Relaxed structures from a DFT study of interstitial O inside the layer in free-standing monolayer BiOCl

They can include metastable forms and reference structures, such as a clean host or a free molecule. Learned potentials proposed many of the starting structures, and made any amorphous part.

A slab (Bi50Cl50O51, charge +2), relaxed in r2SCAN+rVV10:
151
Lattice="19.2536 0 0 0 19.2536 0 0 0 21" pbc="T T F"
Cl 15.248 15.245 7.585
Cl 15.46 19.248 7.849
Cl 7.679 0.013 7.946
Cl 11.525 0.035 7.908
Cl 11.594 3.815 7.947
Cl 0.013 7.677 7.945
Cl 7.694 7.691 7.943
Cl 11.563 7.658 7.937
Cl 15.419 7.657 7.927
Cl 0.037 11.524 7.908
Cl 11.519 11.518 7.906
Cl 15.387 11.473 7.88
Cl 3.817 11.59 7.947
Cl 7.661 11.559 7.937
Cl 7.658 15.417 7.927
Cl 11.474 15.386 7.879
Cl 0.001 15.46 7.854
Cl 15.527 3.747 7.962
Cl 3.834 3.833 7.987
Cl 7.696 3.847 7.952
Cl 19.234 3.774 7.984
Cl 3.848 7.693 7.952
Cl 3.75 15.525 7.962
Cl 3.776 19.234 7.984
Cl 19.184 19.181 8.049
Bi 16.966 16.969 8.62
Bi 17.337 13.349 9.235
Bi 13.348 17.336 9.235
Bi 9.634 1.929 9.296
Bi 13.492 1.917 9.313
Bi 5.797 1.961 9.341
Bi 17.418 2.009 9.318
Bi 1.96 5.798 9.34
Bi 5.796 5.797 9.311
Bi 9.633 5.776 9.305
Bi 13.487 5.767 9.316
Bi 17.334 5.801 9.319
Bi 1.93 9.635 9.295
Bi 5.776 9.636 9.305
Bi 9.623 9.624 9.297
Bi 13.469 9.599 9.277
Bi 17.314 9.586 9.279
Bi 13.421 13.421 9.253
Bi 1.915 13.494 9.314
Bi 5.766 13.489 9.317
Bi 9.599 13.469 9.278
Bi 5.8 17.334 9.32
Bi 9.586 17.313 9.28
Bi 2.007 17.417 9.318
Bi 1.952 1.952 9.432
O 17.31 15.389 10.307
O 15.391 17.306 10.302
O 15.392 9.612 10.546
O 13.456 11.533 10.533
O 17.326 11.524 10.534
O 15.396 13.444 10.455
O 11.533 13.455 10.533
O 19.218 13.457 10.546
O 9.612 15.392 10.546
O 13.443 15.396 10.455
O 11.524 17.326 10.535
O 13.459 19.216 10.546
O 5.792 0.009 10.601
O 9.62 0.003 10.564
O 15.484 1.832 10.59
O 3.881 1.947 10.649
O 7.71 1.937 10.591
O 11.568 1.914 10.564
O 9.647 3.85 10.585
O 13.522 3.804 10.578
O 1.948 3.881 10.649
O 5.795 3.869 10.6
O 17.361 3.859 10.6
O 11.577 5.75 10.574
O 0.009 5.791 10.601
O 3.87 5.795 10.6
O 7.714 5.782 10.58
O 15.418 5.76 10.585
O 1.938 7.709 10.591
O 5.783 7.713 10.58
O 9.636 7.692 10.572
O 13.479 7.68 10.562
O 17.329 7.701 10.579
O 0.003 9.62 10.563
O 3.851 9.645 10.585
O 7.693 9.634 10.572
O 11.546 9.612 10.561
O 9.613 11.545 10.561
O 1.915 11.566 10.564
O 5.751 11.576 10.574
O 3.805 13.521 10.578
O 7.68 13.478 10.563
O 5.761 15.417 10.585
O 1.833 15.484 10.59
O 7.702 17.328 10.58
O 3.86 17.361 10.601
O 17.844 17.843 10.569
O 1.96 0.049 10.743
O 0.05 1.96 10.743
O 19.214 17.561 10.843
O 17.562 19.214 10.843
Bi 15.442 15.443 11.662
Bi 11.556 3.846 11.836
Bi 7.709 7.71 11.845
Bi 11.554 7.7 11.84
Bi 15.396 7.703 11.847
Bi 11.536 11.536 11.829
Bi 19.242 11.518 11.83
Bi 3.845 11.558 11.837
Bi 7.699 11.555 11.841
Bi 15.369 11.559 11.792
Bi 7.702 15.396 11.848
Bi 11.558 15.369 11.793
Bi 11.517 19.24 11.831
Bi 3.957 0.013 11.909
Bi 7.732 0.011 11.859
Bi 15.424 3.835 11.853
Bi 3.905 3.907 11.886
Bi 7.729 3.865 11.862
Bi 0.014 3.958 11.909
Bi 0.011 7.733 11.858
Bi 3.865 7.73 11.862
Bi 19.188 15.317 11.856
Bi 3.83 15.425 11.854
Bi 15.315 19.195 11.855
Bi 0.257 0.259 12.245
Cl 13.493 13.492 13.121
Cl 17.3 13.503 13.127
Cl 13.504 17.297 13.127
Cl 13.57 1.795 13.2
Cl 9.659 1.911 13.215
Cl 13.51 5.739 13.201
Cl 5.802 5.8 13.231
Cl 9.662 5.764 13.209
Cl 17.311 5.786 13.228
Cl 9.634 9.631 13.2
Cl 13.479 9.632 13.185
Cl 17.319 9.642 13.191
Cl 1.912 9.656 13.215
Cl 5.766 9.658 13.209
Cl 5.741 13.506 13.201
Cl 9.632 13.477 13.186
Cl 1.802 13.563 13.198
Cl 5.787 17.31 13.228
Cl 9.643 17.319 13.192
Cl 5.825 1.939 13.251
Cl 17.328 1.908 13.272
Cl 1.94 5.823 13.251
Cl 17.195 17.184 13.295
Cl 1.911 17.325 13.269
Cl 2.011 2.011 13.415

A slab (Bi50Cl50O51, charge +2, net moment 2 μB), relaxed in r2SCAN+rVV10:
151
Lattice="19.2536 0 0 0 19.2536 0 0 0 21" pbc="T T F"
Cl 3.839 0.047 7.797
Cl 15.414 0.053 7.789
Cl 3.842 3.8 7.793
Cl 15.416 3.808 7.798
Cl 0.004 3.892 7.821
Cl 0 11.553 7.843
Cl 3.865 11.555 7.844
Cl 15.39 11.551 7.844
Cl 19.249 19.214 7.819
Cl 7.716 0.012 7.875
Cl 11.542 0.014 7.875
Cl 7.713 3.838 7.876
Cl 11.539 3.841 7.875
Cl 0.002 7.696 7.872
Cl 3.85 7.686 7.864
Cl 7.699 7.684 7.876
Cl 11.553 7.685 7.876
Cl 15.406 7.683 7.863
Cl 7.706 11.554 7.863
Cl 11.55 11.551 7.863
Cl 3.849 15.422 7.863
Cl 7.702 15.421 7.876
Cl 11.557 15.422 7.876
Cl 15.406 15.421 7.863
Cl 19.252 15.41 7.872
Bi 17.01 1.914 9.05
Bi 2.245 1.933 9.052
Bi 1.923 5.771 9.24
Bi 17.329 5.767 9.238
Bi 1.948 9.629 9.183
Bi 5.794 9.634 9.214
Bi 9.627 9.627 9.238
Bi 13.46 9.634 9.212
Bi 17.307 9.627 9.183
Bi 1.949 13.478 9.183
Bi 5.795 13.473 9.212
Bi 9.628 13.481 9.238
Bi 13.461 13.472 9.214
Bi 17.308 13.477 9.183
Bi 1.927 17.338 9.239
Bi 17.333 17.333 9.239
Bi 5.912 1.928 9.252
Bi 9.627 1.926 9.275
Bi 13.343 1.926 9.251
Bi 5.803 5.794 9.26
Bi 9.627 5.778 9.261
Bi 13.451 5.791 9.257
Bi 5.805 17.315 9.258
Bi 9.628 17.328 9.261
Bi 13.452 17.312 9.26
O 0 1.925 9.862
O 1.905 0.017 10.504
O 5.793 0.002 10.511
O 13.465 0.004 10.509
O 17.344 0.023 10.495
O 3.898 1.924 10.466
O 7.722 1.926 10.545
O 11.533 1.927 10.544
O 15.357 1.929 10.465
O 1.909 3.831 10.498
O 5.79 3.848 10.51
O 13.462 3.85 10.509
O 17.351 3.836 10.505
O 9.627 3.862 10.537
O 0.003 5.823 10.536
O 3.844 5.77 10.503
O 7.697 5.786 10.524
O 11.555 5.786 10.523
O 15.41 5.77 10.499
O 1.925 7.718 10.492
O 5.776 7.703 10.503
O 9.626 7.706 10.522
O 13.477 7.702 10.501
O 17.332 7.716 10.492
O 0.001 9.647 10.458
O 3.861 9.626 10.481
O 7.7 9.627 10.504
O 11.554 9.626 10.502
O 15.395 9.623 10.479
O 1.937 11.554 10.466
O 5.781 11.555 10.484
O 9.628 11.553 10.504
O 13.475 11.552 10.484
O 17.318 11.552 10.466
O 0 13.459 10.458
O 3.86 13.483 10.48
O 7.702 13.481 10.503
O 11.555 13.479 10.504
O 15.394 13.481 10.481
O 1.923 15.39 10.493
O 5.778 15.404 10.502
O 9.63 15.4 10.522
O 13.479 15.404 10.502
O 17.331 15.388 10.492
O 0 17.284 10.536
O 3.845 17.336 10.5
O 7.7 17.32 10.523
O 11.558 17.321 10.524
O 15.411 17.336 10.502
O 9.629 19.244 10.537
O 0.001 1.927 11.137
Bi 3.864 7.731 11.746
Bi 15.388 7.728 11.743
Bi 0 7.838 11.75
Bi 0.001 11.553 11.728
Bi 3.851 11.554 11.744
Bi 15.404 11.552 11.743
Bi 3.867 15.377 11.743
Bi 15.39 15.376 11.745
Bi 3.847 0.005 11.763
Bi 15.415 0 11.762
Bi 15.411 3.848 11.76
Bi 3.841 3.854 11.763
Bi 7.701 3.875 11.819
Bi 11.552 3.873 11.819
Bi 7.707 7.721 11.793
Bi 11.547 7.72 11.791
Bi 7.7 11.554 11.769
Bi 11.555 11.553 11.769
Bi 0.002 15.268 11.75
Bi 7.708 15.387 11.792
Bi 11.548 15.385 11.793
Bi 7.703 19.233 11.82
Bi 11.555 19.232 11.819
Bi 19.246 4.17 11.951
Bi 0.012 18.936 11.951
Cl 5.772 1.923 13.13
Cl 13.484 1.93 13.129
Cl 5.759 5.772 13.141
Cl 13.494 5.774 13.138
Cl 1.915 9.64 13.129
Cl 5.761 9.626 13.13
Cl 9.627 9.629 13.143
Cl 13.496 9.622 13.128
Cl 17.341 9.637 13.128
Cl 1.913 13.467 13.129
Cl 5.76 13.483 13.129
Cl 9.63 13.476 13.144
Cl 13.496 13.48 13.129
Cl 17.339 13.465 13.129
Cl 5.763 17.332 13.14
Cl 13.496 17.334 13.14
Cl 1.968 1.92 13.18
Cl 9.629 1.927 13.158
Cl 17.286 1.932 13.18
Cl 1.882 5.764 13.205
Cl 9.626 5.787 13.159
Cl 17.376 5.768 13.209
Cl 1.876 17.34 13.211
Cl 9.63 17.318 13.159
Cl 17.373 17.344 13.203

A slab (Bi50Cl50O51, charge +2), relaxed in r2SCAN+rVV10:
151
Lattice="19.2536 0 0 0 19.2536 0 0 0 21" pbc="T T F"
Cl 3.767 0.097 7.833
Cl 15.487 0.097 7.832
Cl 3.768 3.757 7.834
Cl 15.486 3.757 7.834
Cl 0.002 3.968 7.785
Cl 0 11.553 7.844
Cl 3.862 11.553 7.837
Cl 7.702 11.552 7.846
Cl 11.55 11.552 7.846
Cl 15.392 11.552 7.837
Cl 0 19.136 7.786
Cl 7.694 0.025 7.873
Cl 11.559 0.025 7.873
Cl 7.694 3.828 7.873
Cl 11.56 3.829 7.873
Cl 0.001 7.684 7.88
Cl 3.839 7.664 7.865
Cl 7.691 7.667 7.862
Cl 11.563 7.667 7.862
Cl 15.416 7.663 7.866
Cl 0 15.421 7.88
Cl 3.839 15.441 7.865
Cl 7.691 15.438 7.862
Cl 11.561 15.438 7.862
Cl 15.414 15.442 7.865
Bi 2.158 1.927 9.175
Bi 17.096 1.924 9.174
Bi 1.897 5.758 9.248
Bi 9.628 5.773 9.245
Bi 17.36 5.755 9.249
Bi 1.942 9.625 9.189
Bi 5.787 9.63 9.202
Bi 9.628 9.625 9.217
Bi 13.468 9.63 9.201
Bi 17.313 9.624 9.188
Bi 1.943 13.479 9.189
Bi 5.788 13.474 9.201
Bi 9.628 13.48 9.217
Bi 13.469 13.474 9.201
Bi 17.314 13.478 9.188
Bi 1.896 17.348 9.248
Bi 9.628 17.33 9.245
Bi 17.36 17.347 9.247
Bi 5.884 1.925 9.262
Bi 9.628 1.925 9.261
Bi 13.372 1.926 9.263
Bi 5.792 5.791 9.258
Bi 13.464 5.791 9.258
Bi 5.792 17.313 9.258
Bi 13.464 17.313 9.258
O 0 1.925 9.896
O 5.78 0.008 10.519
O 13.474 0.007 10.519
O 17.354 0.028 10.55
O 3.867 1.926 10.506
O 7.717 1.926 10.534
O 11.537 1.926 10.535
O 15.386 1.926 10.506
O 5.78 3.844 10.52
O 13.474 3.845 10.52
O 9.627 3.858 10.525
O 0.001 5.811 10.546
O 3.839 5.76 10.511
O 7.694 5.779 10.508
O 11.561 5.779 10.508
O 15.416 5.76 10.511
O 1.922 7.718 10.495
O 5.776 7.696 10.488
O 9.627 7.699 10.501
O 13.478 7.696 10.488
O 17.333 7.718 10.495
O 0.001 9.642 10.463
O 3.859 9.626 10.47
O 7.7 9.622 10.482
O 11.554 9.622 10.482
O 15.395 9.626 10.469
O 1.933 11.553 10.464
O 5.783 11.552 10.467
O 9.627 11.552 10.478
O 13.471 11.552 10.467
O 17.321 11.552 10.464
O 0 13.462 10.463
O 3.86 13.478 10.47
O 7.7 13.482 10.483
O 11.554 13.482 10.482
O 15.395 13.478 10.469
O 1.922 15.387 10.495
O 5.776 15.41 10.488
O 9.627 15.406 10.5
O 13.478 15.409 10.488
O 17.333 15.387 10.495
O 0.001 17.293 10.545
O 3.84 17.345 10.511
O 7.694 17.326 10.508
O 11.561 17.326 10.508
O 15.415 17.345 10.51
O 9.627 19.247 10.525
O 1.899 0.028 10.551
O 1.899 3.823 10.552
O 17.354 3.823 10.55
O 0 1.926 11.23
Bi 3.853 7.725 11.748
Bi 15.402 7.724 11.748
Bi 0.001 11.552 11.729
Bi 3.854 11.552 11.735
Bi 7.7 11.552 11.749
Bi 11.556 11.552 11.749
Bi 15.402 11.552 11.735
Bi 3.853 15.38 11.748
Bi 15.403 15.379 11.748
Bi 3.859 3.871 11.795
Bi 7.708 3.868 11.809
Bi 11.55 3.868 11.81
Bi 15.4 3.872 11.795
Bi 7.706 7.717 11.772
Bi 11.549 7.717 11.772
Bi 0 7.818 11.762
Bi 0.001 15.286 11.762
Bi 7.706 15.387 11.772
Bi 11.55 15.387 11.771
Bi 3.858 19.232 11.795
Bi 7.707 19.236 11.809
Bi 11.549 19.236 11.809
Bi 15.398 19.232 11.794
Bi 0.004 4.123 11.988
Bi 0.003 18.981 11.986
Cl 5.785 1.927 13.142
Cl 13.467 1.926 13.142
Cl 5.767 5.773 13.14
Cl 9.626 5.788 13.144
Cl 13.486 5.774 13.14
Cl 1.923 9.643 13.124
Cl 5.773 9.63 13.113
Cl 9.627 9.629 13.12
Cl 13.481 9.629 13.113
Cl 17.331 9.643 13.124
Cl 1.923 13.462 13.124
Cl 5.773 13.476 13.113
Cl 9.627 13.476 13.12
Cl 13.48 13.475 13.113
Cl 17.33 13.462 13.124
Cl 5.768 17.332 13.14
Cl 9.626 17.319 13.144
Cl 13.485 17.332 13.139
Cl 1.946 1.926 13.215
Cl 9.626 1.927 13.152
Cl 17.304 1.93 13.214
Cl 1.943 5.818 13.206
Cl 17.31 5.819 13.205
Cl 1.945 17.287 13.206
Cl 17.309 17.288 13.204

A slab (Bi50Cl50O51), relaxed in r2SCAN+rVV10:
151
Lattice="19.2536 0 0 0 19.2536 0 0 0 21" pbc="T T F"
Cl 0.004 4.017 7.701
Cl 0 19.081 7.702
Cl 3.886 3.888 7.812
Cl 15.37 3.886 7.811
Cl 3.851 7.7 7.849
Cl 15.404 7.697 7.848
Cl -0.001 11.551 7.838
Cl 3.86 11.552 7.834
Cl 7.706 11.552 7.845
Cl 11.548 11.551 7.845
Cl 15.393 11.55 7.834
Cl 3.851 15.403 7.848
Cl 15.402 15.403 7.848
Cl 3.884 19.215 7.813
Cl 15.37 19.216 7.812
Cl 7.711 0.006 7.852
Cl 11.544 0.006 7.853
Cl 7.711 3.845 7.852
Cl 11.545 3.845 7.853
Cl 0.001 7.713 7.855
Cl 7.707 7.7 7.852
Cl 11.548 7.698 7.852
Cl -0.001 15.388 7.855
Cl 7.707 15.405 7.852
Cl 11.546 15.405 7.852
Bi 2.092 1.928 9.097
Bi 17.159 1.928 9.097
Bi 13.411 1.926 9.25
Bi 1.904 5.752 9.228
Bi 13.477 5.776 9.25
Bi 17.345 5.754 9.227
Bi 1.938 9.624 9.213
Bi 5.782 9.625 9.228
Bi 9.626 9.625 9.237
Bi 13.47 9.627 9.228
Bi 17.316 9.627 9.213
Bi 1.938 13.481 9.213
Bi 5.783 13.478 9.228
Bi 9.627 13.479 9.236
Bi 13.472 13.48 9.228
Bi 17.317 13.482 9.213
Bi 1.907 17.354 9.227
Bi 17.348 17.355 9.227
Bi 5.841 1.925 9.25
Bi 9.626 1.925 9.254
Bi 5.774 5.774 9.25
Bi 9.626 5.777 9.251
Bi 5.775 17.329 9.25
Bi 9.627 17.327 9.251
Bi 13.479 17.33 9.25
O -0.001 1.926 9.79
O 1.89 0.035 10.5
O 5.788 0.004 10.506
O 13.466 0.004 10.506
O 17.363 0.035 10.499
O 3.871 1.925 10.486
O 7.71 1.926 10.518
O 11.543 1.926 10.519
O 15.382 1.926 10.487
O 1.889 3.815 10.5
O 5.787 3.847 10.506
O 13.466 3.847 10.506
O 17.362 3.816 10.499
O 9.627 3.853 10.516
O -0.001 5.798 10.513
O 3.843 5.769 10.501
O 7.704 5.78 10.515
O 11.55 5.78 10.515
O 15.41 5.769 10.5
O 1.921 7.713 10.495
O 5.777 7.703 10.501
O 9.627 7.705 10.51
O 13.476 7.702 10.501
O 17.332 7.713 10.494
O -0.001 9.636 10.482
O 3.855 9.629 10.487
O 7.701 9.626 10.501
O 11.553 9.626 10.501
O 15.398 9.629 10.487
O 1.928 11.552 10.486
O 5.78 11.552 10.492
O 9.627 11.552 10.501
O 13.474 11.552 10.492
O 17.325 11.552 10.485
O -0.001 13.468 10.482
O 3.855 13.475 10.487
O 7.701 13.478 10.501
O 11.553 13.478 10.501
O 15.398 13.475 10.487
O 1.921 15.39 10.495
O 5.778 15.401 10.501
O 9.627 15.399 10.51
O 13.476 15.401 10.501
O 17.332 15.391 10.495
O 0 17.307 10.513
O 3.844 17.334 10.5
O 7.704 17.324 10.515
O 11.55 17.324 10.515
O 15.409 17.335 10.501
O 9.627 19.251 10.516
O 19.251 1.926 11.207
Bi 0 11.553 11.747
Bi 3.825 0.02 11.773
Bi 15.427 0.02 11.773
Bi 3.823 3.832 11.773
Bi 15.424 3.833 11.772
Bi 7.697 3.862 11.789
Bi 11.553 3.863 11.788
Bi 3.848 7.7 11.751
Bi 7.699 7.707 11.774
Bi 11.552 7.709 11.774
Bi 15.403 7.702 11.751
Bi -0.001 7.768 11.75
Bi 3.852 11.552 11.751
Bi 7.7 11.552 11.766
Bi 11.554 11.553 11.766
Bi 15.402 11.553 11.751
Bi 0.001 15.338 11.75
Bi 3.849 15.404 11.751
Bi 7.7 15.396 11.774
Bi 11.554 15.396 11.774
Bi 15.405 15.406 11.751
Bi 7.698 19.241 11.788
Bi 11.554 19.241 11.788
Bi 19.248 4.02 11.902
Bi -0.001 19.087 11.903
Cl 5.789 1.925 13.145
Cl 13.468 1.925 13.145
Cl 1.918 9.635 13.149
Cl 5.774 9.632 13.15
Cl 17.334 9.634 13.148
Cl 1.918 13.469 13.149
Cl 5.774 13.473 13.15
Cl 17.334 13.468 13.149
Cl 9.628 1.926 13.163
Cl 1.964 5.807 13.188
Cl 5.775 5.775 13.153
Cl 9.628 5.784 13.167
Cl 13.483 5.773 13.153
Cl 17.295 5.81 13.189
Cl 9.628 9.63 13.157
Cl 13.48 9.629 13.15
Cl 9.627 13.473 13.157
Cl 13.479 13.472 13.15
Cl 1.962 17.295 13.187
Cl 5.774 17.329 13.153
Cl 9.627 17.32 13.167
Cl 13.48 17.329 13.153
Cl 17.292 17.294 13.188
Cl 2.096 1.922 13.296
Cl 17.167 1.923 13.299

A slab (Bi50Cl50O51), relaxed in r2SCAN+rVV10:
151
Lattice="19.2536 0 0 0 19.2536 0 0 0 21" pbc="T T F"
Cl 0.045 0.033 7.841
Cl 3.914 0.012 7.776
Cl 15.375 0.022 7.846
Cl 3.894 3.892 7.837
Cl 7.721 3.863 7.844
Cl 0 7.699 7.849
Cl 3.85 7.717 7.841
Cl 7.705 7.712 7.839
Cl 11.545 7.686 7.839
Cl 15.401 7.682 7.842
Cl 11.53 11.534 7.845
Cl 15.356 11.504 7.839
Cl 3.871 15.376 7.845
Cl 15.334 15.381 7.779
Cl 19.197 15.357 7.84
Cl 11.553 3.842 7.851
Cl 15.409 3.84 7.861
Cl 19.242 3.872 7.863
Cl 0.008 11.526 7.862
Cl 3.842 11.56 7.86
Cl 7.696 11.557 7.851
Cl 7.707 15.411 7.856
Cl 11.529 15.409 7.858
Cl 7.721 19.241 7.857
Cl 11.544 19.24 7.856
Bi 17.128 17.202 9.141
Bi 2.125 17.449 9.141
Bi 1.969 1.96 9.239
Bi 5.815 1.967 9.246
Bi 17.325 5.748 9.22
Bi 1.943 5.794 9.223
Bi 5.797 5.798 9.228
Bi 9.632 5.778 9.237
Bi 13.473 5.761 9.231
Bi 1.925 9.649 9.219
Bi 5.777 9.636 9.231
Bi 9.619 9.619 9.237
Bi 13.453 9.6 9.228
Bi 17.306 9.604 9.223
Bi 13.437 13.431 9.248
Bi 17.285 13.438 9.238
Bi 5.765 13.481 9.25
Bi 9.642 1.929 9.253
Bi 13.487 1.915 9.25
Bi 17.355 1.871 9.258
Bi 1.899 13.525 9.257
Bi 9.61 13.469 9.254
Bi 5.845 17.33 9.25
Bi 9.626 17.326 9.255
Bi 13.408 17.321 9.251
O 2.148 0.122 10.433
O 17.107 15.277 10.435
O 5.79 0.015 10.497
O 9.628 0.003 10.519
O 0.035 1.929 10.533
O 7.712 1.939 10.52
O 11.551 1.929 10.517
O 15.405 1.913 10.508
O 3.93 2.012 10.514
O 13.478 3.846 10.508
O 17.343 3.839 10.509
O 1.941 3.878 10.518
O 5.819 3.895 10.504
O 9.632 3.856 10.508
O 0.004 5.781 10.492
O 3.866 5.793 10.491
O 7.717 5.796 10.505
O 11.553 5.769 10.502
O 15.404 5.761 10.496
O 1.928 7.705 10.493
O 5.779 7.716 10.501
O 9.625 7.699 10.505
O 13.472 7.681 10.502
O 17.323 7.692 10.493
O 3.848 9.636 10.496
O 7.698 9.629 10.502
O 11.534 9.602 10.506
O 15.384 9.604 10.491
O 19.247 9.617 10.492
O 9.619 11.541 10.509
O 13.433 11.503 10.505
O 17.309 11.518 10.518
O 1.908 11.558 10.508
O 5.773 11.552 10.507
O 15.321 13.388 10.515
O 3.846 13.485 10.507
O 7.7 13.469 10.517
O 11.539 13.459 10.521
O 19.216 13.468 10.533
O 5.792 15.404 10.509
O 9.623 15.395 10.519
O 13.461 15.383 10.498
O 18.759 16.826 10.55
O 3.886 17.325 10.506
O 7.71 17.331 10.525
O 11.541 17.32 10.526
O 15.366 17.326 10.507
O 13.459 19.247 10.511
O 17.349 0.001 10.56
O 1.901 15.398 10.558
O 0.493 17.83 10.551
Bi 7.714 0.017 11.789
Bi 11.559 0.006 11.797
Bi 3.885 0.057 11.767
Bi 15.406 3.84 11.758
Bi 0.022 3.913 11.765
Bi 3.887 3.892 11.772
Bi 7.719 3.876 11.783
Bi 11.559 3.85 11.778
Bi 3.851 7.718 11.758
Bi 7.703 7.709 11.772
Bi 11.548 7.688 11.773
Bi 15.399 7.679 11.758
Bi 19.251 7.698 11.759
Bi 7.692 11.546 11.779
Bi 11.531 11.522 11.783
Bi 15.364 11.506 11.772
Bi 19.23 11.483 11.764
Bi 3.845 11.557 11.758
Bi 15.366 15.342 11.767
Bi 3.841 15.433 11.778
Bi 7.692 15.391 11.797
Bi 11.537 15.382 11.79
Bi 15.411 19.218 11.779
Bi 19.176 0.188 11.932
Bi 0.074 15.21 11.928
Cl 9.63 1.928 13.172
Cl 13.466 1.93 13.163
Cl 1.974 1.97 13.187
Cl 5.814 1.966 13.173
Cl 17.31 1.96 13.224
Cl 1.916 5.8 13.163
Cl 5.792 5.805 13.167
Cl 9.632 5.783 13.17
Cl 13.486 5.765 13.159
Cl 17.339 5.776 13.155
Cl 1.914 9.622 13.155
Cl 5.766 9.633 13.159
Cl 9.618 9.615 13.17
Cl 13.459 9.591 13.167
Cl 17.336 9.597 13.163
Cl 1.941 13.438 13.22
Cl 13.437 13.433 13.174
Cl 17.277 13.43 13.184
Cl 5.785 13.468 13.163
Cl 9.621 13.469 13.173
Cl 1.952 17.268 13.204
Cl 5.81 17.315 13.161
Cl 9.626 17.326 13.166
Cl 13.441 17.337 13.162
Cl 17.302 17.387 13.205

A slab (Bi50Cl50O51), relaxed in r2SCAN+rVV10:
151
Lattice="19.2536 0 0 0 19.2536 0 0 0 21" pbc="T T F"
Cl 3.904 0.032 7.803
Cl 15.373 0.009 7.812
Cl 19.241 0.025 7.819
Cl 11.558 3.838 7.844
Cl 15.402 3.845 7.843
Cl 3.895 3.888 7.826
Cl 7.728 3.862 7.836
Cl 19.245 3.876 7.843
Cl 0.001 7.7 7.832
Cl 3.856 7.712 7.827
Cl 7.708 7.709 7.831
Cl 11.542 7.689 7.831
Cl 15.396 7.687 7.827
Cl 0.011 11.523 7.843
Cl 11.522 11.535 7.837
Cl 15.357 11.508 7.827
Cl 3.849 11.556 7.843
Cl 7.692 11.56 7.844
Cl 0.008 15.374 7.818
Cl 3.874 15.39 7.812
Cl 11.524 15.408 7.847
Cl 15.344 15.36 7.798
Cl 7.726 19.241 7.848
Cl 7.704 15.414 7.852
Cl 11.545 19.237 7.851
Bi 2.122 17.339 9.111
Bi 17.131 17.298 9.114
Bi 9.645 1.924 9.248
Bi 13.487 1.913 9.246
Bi 17.358 1.882 9.23
Bi 1.979 1.954 9.229
Bi 5.819 1.963 9.236
Bi 1.944 5.787 9.207
Bi 5.802 5.795 9.217
Bi 9.635 5.776 9.229
Bi 13.474 5.761 9.221
Bi 17.321 5.754 9.201
Bi 1.929 9.639 9.202
Bi 5.777 9.635 9.221
Bi 9.616 9.621 9.229
Bi 13.449 9.602 9.217
Bi 17.306 9.608 9.207
Bi 13.434 13.436 9.236
Bi 17.273 13.443 9.228
Bi 1.896 13.505 9.231
Bi 5.767 13.483 9.246
Bi 9.609 13.473 9.248
Bi 5.845 17.342 9.246
Bi 13.409 17.312 9.245
Bi 9.627 17.325 9.251
O 5.8 0.015 10.492
O 9.632 0.002 10.514
O 2.08 0.173 10.513
O 0.016 1.947 10.502
O 7.718 1.939 10.515
O 11.56 1.924 10.51
O 15.413 1.912 10.496
O 3.934 2.005 10.495
O 13.481 3.844 10.496
O 1.943 3.869 10.5
O 5.821 3.893 10.496
O 9.639 3.854 10.502
O 17.338 3.853 10.49
O 0.006 5.781 10.473
O 3.866 5.789 10.478
O 7.72 5.792 10.496
O 11.555 5.769 10.496
O 15.4 5.766 10.482
O 1.929 7.703 10.478
O 5.781 7.71 10.489
O 9.626 7.699 10.496
O 13.47 7.687 10.49
O 17.322 7.693 10.477
O 3.851 9.632 10.482
O 7.696 9.628 10.496
O 11.531 9.605 10.496
O 15.386 9.607 10.477
O 19.247 9.614 10.473
O 1.913 11.545 10.49
O 9.612 11.543 10.502
O 13.432 11.504 10.497
O 17.31 11.527 10.5
O 5.771 11.554 10.496
O 15.32 13.392 10.495
O 3.839 13.485 10.496
O 7.691 13.474 10.51
O 11.534 13.458 10.514
O 19.234 13.451 10.502
O 17.166 15.234 10.5
O 1.908 15.419 10.491
O 5.776 15.413 10.502
O 9.62 15.395 10.514
O 13.453 15.381 10.491
O 18.759 16.829 10.492
O 3.87 17.349 10.488
O 7.709 17.332 10.519
O 11.543 17.319 10.519
O 15.379 17.304 10.489
O 0.497 17.821 10.492
O 13.474 19.238 10.501
O 17.343 19.23 10.49
Bi 15.411 3.838 11.747
Bi 0.01 3.917 11.746
Bi -0.002 7.697 11.741
Bi 3.851 7.715 11.744
Bi 15.399 7.68 11.744
Bi 19.239 11.477 11.747
Bi 3.842 11.557 11.747
Bi 7.718 0.017 11.785
Bi 11.573 0.002 11.79
Bi 3.883 0.052 11.767
Bi 11.563 3.85 11.771
Bi 3.891 3.891 11.755
Bi 7.724 3.874 11.775
Bi 7.703 7.707 11.763
Bi 11.548 7.689 11.763
Bi 7.689 11.547 11.771
Bi 11.529 11.523 11.775
Bi 15.36 11.506 11.755
Bi 15.372 15.347 11.766
Bi 3.814 15.429 11.76
Bi 7.683 15.396 11.79
Bi 11.537 15.381 11.785
Bi 15.446 19.22 11.76
Bi 0.052 0.197 11.876
Bi 19.216 15.199 11.876
Cl 13.48 1.922 13.148
Cl 1.916 5.799 13.143
Cl 13.487 5.768 13.148
Cl 17.341 5.778 13.141
Cl 1.911 9.62 13.141
Cl 5.764 9.631 13.148
Cl 17.338 9.599 13.145
Cl 5.768 13.476 13.148
Cl 5.801 17.315 13.149
Cl 13.447 17.333 13.149
Cl 9.639 1.93 13.165
Cl 17.314 1.95 13.174
Cl 1.959 1.983 13.202
Cl 5.816 1.969 13.167
Cl 5.788 5.801 13.155
Cl 9.636 5.782 13.161
Cl 9.615 9.616 13.161
Cl 13.464 9.597 13.155
Cl 13.436 13.427 13.165
Cl 17.293 13.421 13.196
Cl 1.936 13.45 13.177
Cl 9.611 13.468 13.164
Cl 1.953 17.33 13.172
Cl 9.625 17.324 13.16
Cl 17.292 17.323 13.169
